Relaxed point defects in LaNdAl6 (P-6m2)

Each is one defect in a periodic cell, named by the atoms that it adds and removes. Nearby atoms may have rearranged, and its site needn't be the most stable one. Unless it was free, the lattice is the bulk crystal's, which may come from another functional.

One interstitial H atom (Al12HLa2Nd2), relaxed in r2SCAN with the lattice free:
17
Lattice="3.3179 5.6463 0 3.3179 -5.6463 0 0 0 -9.2846" pbc="T T T"
Al 3.311 0.311 -9.259
Al 1.96 2.678 -9.273
Al 4.663 2.678 -9.273
La 3.311 -5.59 -9.217
H 3.311 -4.536 -6.944
Nd 3.311 -1.925 -6.944
Al 1.987 1.105 -6.944
Al 4.636 1.105 -6.944
Al 3.311 3.43 -6.944
La 3.311 -5.59 -4.671
Al 3.311 0.311 -4.628
Al 1.96 2.678 -4.614
Al 4.663 2.678 -4.614
Nd 3.311 -1.907 -2.301
Al 1.957 1.108 -2.301
Al 4.665 1.108 -2.301
Al 3.311 3.458 -2.301
